Relaxed structures from a DFT study of SiI2OCH(CH2N(CH3)2)(CH3) adsorbed on Ni-terminated δ-Ni2Si(100) (axes b < a < c)

They can include metastable forms and reference structures, such as a clean host or a free molecule. Learned potentials proposed many of the starting structures, and made any amorphous part.

A slab (C5H12I2NNi72OSi37), relaxed in rev-vdW-DF2 with the first 48 atoms held:
130
Lattice="13.1821 0 0 -5.6624 11.904 0 0 0 25" pbc="T T F"
Ni -0.02 1.707 6
Ni 10.021 3.691 6
Ni 6.881 5.675 6
Ni 3.74 7.659 6
Ni 0.599 9.643 6
Ni -2.542 11.627 6
Ni 4.464 1.849 6.646
Ni 1.323 3.833 6.646
Ni -1.818 5.817 6.646
Ni 8.223 7.801 6.646
Ni 5.083 9.785 6.646
Ni 1.942 11.769 6.646
Si 8.826 1.8 6.872
Si 5.686 3.784 6.872
Si 2.545 5.768 6.872
Si -0.596 7.752 6.872
Si -3.737 9.736 6.872
Si 6.305 11.72 6.872
Si 2.235 1.8 7.232
Si -0.905 3.784 7.232
Si 9.136 5.768 7.232
Si 5.995 7.752 7.232
Si 2.854 9.736 7.232
Si -0.286 11.72 7.232
Ni 11.055 1.849 7.459
Ni 7.914 3.833 7.459
Ni 4.773 5.817 7.459
Ni 1.632 7.801 7.459
Ni -1.508 9.785 7.459
Ni -4.649 11.769 7.459
Ni 6.571 1.707 8.104
Ni 3.43 3.691 8.104
Ni 0.289 5.675 8.104
Ni -2.851 7.659 8.104
Ni 7.19 9.643 8.104
Ni 4.049 11.627 8.104
Ni 3.47 0.277 8.508
Ni 0.33 2.261 8.508
Ni 10.371 4.245 8.508
Ni 7.23 6.229 8.508
Ni 4.09 8.213 8.508
Ni 0.949 10.197 8.508
Ni 12.169 0.135 9.154
Ni 9.028 2.119 9.154
Ni 5.887 4.103 9.154
Ni 2.747 6.087 9.154
Ni -0.394 8.071 9.154
Ni -3.535 10.055 9.154
Si 7.792 0.187 9.331
Si 1.534 4.154 9.321
Si 5.282 10.096 9.31
Si 4.67 2.172 9.354
Si -1.619 6.146 9.356
Si 8.427 8.111 9.355
Si 11.241 2.148 9.747
Si 1.219 0.156 9.755
Si 8.085 4.124 9.787
Si 4.951 6.106 9.793
Si 1.799 8.07 9.801
Si -1.325 10.062 9.794
Ni 5.551 0.104 9.928
Ni 2.43 2.09 9.913
Ni -0.714 4.086 9.886
Ni 9.315 6.055 9.936
Ni 6.179 8.051 9.927
Ni 3.041 10.033 9.9
Ni 6.884 2.23 10.528
Ni 3.765 4.21 10.534
Ni -2.523 8.166 10.53
Ni 10.006 0.284 10.582
Ni 0.594 6.174 10.63
Ni 7.591 10.171 10.556
Ni 0.016 1.702 11.007
Ni 10.046 3.686 11.04
Ni 6.904 5.753 11.043
Ni 0.657 9.709 11.043
Ni 3.761 7.719 11.055
Ni -2.559 11.637 11.07
Ni 1.313 3.796 11.533
Ni 5.06 9.769 11.549
Ni 4.45 1.812 11.585
Ni -1.847 5.769 11.58
Ni 8.182 7.811 11.603
Ni 1.948 11.753 11.568
Si 6.29 11.656 11.858
Si 2.231 1.783 12.231
Si 8.774 1.757 12.174
Si -0.898 3.733 12.161
Ni 7.869 3.826 12.207
Ni 4.743 5.802 12.222
Ni 1.601 7.785 12.245
Si -3.757 9.664 12.187
Ni -1.485 9.714 12.218
Si 2.858 9.737 12.226
Ni 11.067 1.8 12.305
Si 5.618 3.706 12.319
Si 2.465 5.69 12.26
Si 9.107 5.76 12.261
Si 5.98 7.776 12.28
Si -0.292 11.692 12.256
Si -0.651 7.594 12.366
Ni -4.652 11.767 12.435
Ni 6.557 1.666 12.884
Ni 3.393 3.658 12.882
Ni -2.891 7.617 12.889
Ni 7.151 9.695 12.967
Ni 4.075 11.617 13.013
Ni 0.234 5.529 13.062
H 10.947 3.991 14.182
Si 11.283 1.258 14.397
H 0.708 3.021 14.865
I 7.686 11.462 14.917
H 2.112 4.112 15.01
N 0.233 5.084 15.097
C 11.1 3.842 15.266
H 1.865 6.418 15.331
C 1.094 3.906 15.377
O 11.579 2.485 15.489
H 9.038 3.281 15.586
H 0.26 7.159 15.563
I 3.792 11.642 15.599
H -1.622 5.863 15.668
C -1.098 4.899 15.766
H 9.352 5.019 15.78
C 0.865 6.264 15.753
C 9.761 4.015 15.97
H 1.13 3.712 16.466
H -0.907 4.724 16.845
H 0.946 6.096 16.844
H 9.866 3.866 17.055

A slab (C5H12I2NNi72OSi37), relaxed in rev-vdW-DF2 with the first 48 atoms held:
130
Lattice="13.1821 0 0 -5.6624 11.904 0 0 0 25" pbc="T T F"
Ni -0.02 1.707 6
Ni 10.021 3.691 6
Ni 6.881 5.675 6
Ni 3.74 7.659 6
Ni 0.599 9.643 6
Ni -2.542 11.627 6
Ni 4.464 1.849 6.646
Ni 1.323 3.833 6.646
Ni -1.818 5.817 6.646
Ni 8.223 7.801 6.646
Ni 5.083 9.785 6.646
Ni 1.942 11.769 6.646
Si 8.826 1.8 6.872
Si 5.686 3.784 6.872
Si 2.545 5.768 6.872
Si -0.596 7.752 6.872
Si -3.737 9.736 6.872
Si 6.305 11.72 6.872
Si 2.235 1.8 7.232
Si -0.905 3.784 7.232
Si 9.136 5.768 7.232
Si 5.995 7.752 7.232
Si 2.854 9.736 7.232
Si -0.286 11.72 7.232
Ni 11.055 1.849 7.459
Ni 7.914 3.833 7.459
Ni 4.773 5.817 7.459
Ni 1.632 7.801 7.459
Ni -1.508 9.785 7.459
Ni -4.649 11.769 7.459
Ni 6.571 1.707 8.104
Ni 3.43 3.691 8.104
Ni 0.289 5.675 8.104
Ni -2.851 7.659 8.104
Ni 7.19 9.643 8.104
Ni 4.049 11.627 8.104
Ni 3.47 0.277 8.508
Ni 0.33 2.261 8.508
Ni 10.371 4.245 8.508
Ni 7.23 6.229 8.508
Ni 4.09 8.213 8.508
Ni 0.949 10.197 8.508
Ni 12.169 0.135 9.154
Ni 9.028 2.119 9.154
Ni 5.887 4.103 9.154
Ni 2.747 6.087 9.154
Ni -0.394 8.071 9.154
Ni -3.535 10.055 9.154
Si 7.798 0.187 9.344
Si 8.428 8.115 9.279
Si 5.278 10.107 9.303
Si 4.667 2.174 9.362
Si 1.526 4.16 9.367
Si -1.605 6.13 9.361
Si 1.209 0.175 9.72
Si 11.238 2.116 9.796
Si 8.089 4.109 9.79
Si 4.953 6.105 9.792
Si 1.802 8.075 9.796
Si -1.338 10.062 9.794
Ni 5.549 0.102 9.925
Ni 2.421 2.099 9.927
Ni -0.724 4.061 9.936
Ni 9.325 6.047 9.899
Ni 6.187 8.06 9.902
Ni 3.028 10.022 9.907
Ni 6.888 2.22 10.535
Ni 3.756 4.208 10.536
Ni 0.615 6.182 10.545
Ni 7.551 10.242 10.545
Ni 10.004 0.217 10.597
Ni -2.514 8.132 10.58
Ni 10.058 3.736 11.041
Ni 0.626 9.691 11.044
Ni 0.038 1.643 11.074
Ni 6.903 5.711 11.056
Ni 3.762 7.702 11.052
Ni -2.603 11.656 11.054
Ni 8.211 7.766 11.472
Ni 5.059 9.766 11.511
Ni 4.436 1.805 11.588
Ni 1.286 3.791 11.592
Ni -1.848 5.801 11.599
Ni 1.93 11.723 11.573
Si -3.792 9.673 12.073
Si 8.786 1.694 12.218
Si 2.215 1.77 12.243
Ni 11.046 1.817 12.204
Ni 7.895 3.788 12.218
Ni 4.739 5.771 12.22
Si 9.115 5.754 12.219
Si 5.975 7.704 12.215
Ni 1.596 7.768 12.225
Si 2.857 9.715 12.233
Ni -1.529 9.758 12.205
Si 6.263 11.633 12.179
Si 5.628 3.692 12.324
Si -0.925 3.761 12.266
Si 2.478 5.678 12.321
Si -0.674 7.662 12.348
Si -0.307 11.695 12.256
Ni -4.646 11.75 12.63
Ni 7.157 9.566 12.797
Ni 6.549 1.652 12.88
Ni 3.393 3.638 12.898
Ni 0.25 5.625 12.914
Ni -2.942 7.65 12.992
Ni 4.049 11.554 13.052
H 5.114 9.221 14.469
Si 7.641 9.728 14.867
H 8.234 1.358 15.061
H 10.55 1.642 15.133
H 1.823 11.637 15.127
N 3.951 11.648 15.137
I 1.481 0.011 15.28
H 11.667 0.273 15.37
C 8.307 0.355 15.506
I -3.66 7.921 15.475
C 10.679 0.666 15.619
C 5.101 9.349 15.567
H 3.055 9.842 15.698
H 3.863 7.595 15.872
C 4.009 10.355 15.898
H 5.614 7.293 15.959
O 6.416 9.816 15.992
C 4.821 8.007 16.224
H 8.227 0.445 16.605
H 10.606 0.784 16.717
H 4.045 10.598 16.979
H 4.792 8.101 17.32

A slab (C5H12I2NNi72OSi37), relaxed in rev-vdW-DF2 with the first 48 atoms held:
130
Lattice="13.1821 0 0 -5.6624 11.904 0 0 0 25" pbc="T T F"
Ni -0.02 1.707 6
Ni 10.021 3.691 6
Ni 6.881 5.675 6
Ni 3.74 7.659 6
Ni 0.599 9.643 6
Ni -2.542 11.627 6
Ni 4.464 1.849 6.646
Ni 1.323 3.833 6.646
Ni -1.818 5.817 6.646
Ni 8.223 7.801 6.646
Ni 5.083 9.785 6.646
Ni 1.942 11.769 6.646
Si 8.826 1.8 6.872
Si 5.686 3.784 6.872
Si 2.545 5.768 6.872
Si -0.596 7.752 6.872
Si -3.737 9.736 6.872
Si 6.305 11.72 6.872
Si 2.235 1.8 7.232
Si -0.905 3.784 7.232
Si 9.136 5.768 7.232
Si 5.995 7.752 7.232
Si 2.854 9.736 7.232
Si -0.286 11.72 7.232
Ni 11.055 1.849 7.459
Ni 7.914 3.833 7.459
Ni 4.773 5.817 7.459
Ni 1.632 7.801 7.459
Ni -1.508 9.785 7.459
Ni -4.649 11.769 7.459
Ni 6.571 1.707 8.104
Ni 3.43 3.691 8.104
Ni 0.289 5.675 8.104
Ni -2.851 7.659 8.104
Ni 7.19 9.643 8.104
Ni 4.049 11.627 8.104
Ni 3.47 0.277 8.508
Ni 0.33 2.261 8.508
Ni 10.371 4.245 8.508
Ni 7.23 6.229 8.508
Ni 4.09 8.213 8.508
Ni 0.949 10.197 8.508
Ni 12.169 0.135 9.154
Ni 9.028 2.119 9.154
Ni 5.887 4.103 9.154
Ni 2.747 6.087 9.154
Ni -0.394 8.071 9.154
Ni -3.535 10.055 9.154
Si 4.675 2.158 9.334
Si 1.519 4.146 9.306
Si -1.626 6.133 9.344
Si 8.435 8.121 9.338
Si 5.282 10.118 9.329
Si 7.809 0.189 9.356
Si 4.961 6.112 9.747
Si 1.184 0.132 9.804
Si 11.241 2.129 9.795
Si 8.099 4.112 9.79
Si 1.809 8.111 9.754
Si -1.335 10.071 9.792
Ni 5.562 0.098 9.928
Ni 2.427 2.098 9.895
Ni -0.715 4.076 9.921
Ni 9.318 6.049 9.927
Ni 6.185 8.056 9.87
Ni 3.034 10.033 9.92
Ni 10.034 0.245 10.534
Ni 6.907 2.214 10.529
Ni -2.538 8.174 10.525
Ni 3.82 4.205 10.6
Ni 0.593 6.26 10.551
Ni 7.508 10.137 10.63
Ni 10.076 3.733 11.045
Ni 3.719 7.674 11.021
Ni -2.511 11.705 11.047
Ni 0.029 1.752 11.056
Ni 6.843 5.685 11.058
Ni 0.619 9.63 11.069
Ni 1.321 3.807 11.543
Ni 5.055 9.763 11.542
Ni 4.447 1.85 11.572
Ni -1.798 5.776 11.588
Ni 8.194 7.744 11.552
Ni 1.914 11.738 11.585
Si 2.494 5.728 11.859
Si 5.935 7.725 12.123
Si 2.232 1.797 12.213
Ni 11.061 1.799 12.223
Si 5.665 3.717 12.197
Ni 7.922 3.787 12.212
Si 9.139 5.731 12.25
Si -0.655 7.697 12.167
Si 2.84 9.721 12.241
Ni -1.577 9.772 12.214
Si 8.79 1.705 12.311
Si -0.883 3.771 12.269
Si -3.848 9.617 12.336
Si 6.269 11.594 12.329
Ni -4.656 11.731 12.259
Si -0.308 11.703 12.256
Ni 4.717 5.807 12.381
Ni 1.627 7.792 12.44
Ni 6.544 1.674 12.887
Ni -2.874 7.6 12.873
Ni 4.028 11.578 12.888
Ni 3.405 3.708 13.036
Ni 0.332 5.655 12.955
Ni 7.104 9.502 13.044
H 6.889 6.926 14.198
Si 4.046 5.651 14.457
H 4.644 8.739 14.7
I 1.617 6.836 14.911
N 6.744 8.897 15.02
C 7.002 7.416 15.174
H 5.225 10.348 15.197
H 7.026 4.737 15.398
H 8.067 7.312 15.434
C 5.344 9.267 15.356
I 3.331 3.265 15.573
O 4.813 6.384 15.721
H -4.49 9.439 15.66
H 7.466 10.727 15.795
C 7.649 9.653 15.923
C 6.176 6.584 16.166
C 6.861 5.238 16.368
H 5.111 9.028 16.408
H 7.838 5.37 16.856
H 6.237 4.586 16.994
H 7.468 9.379 16.98
H 6.074 7.098 17.138
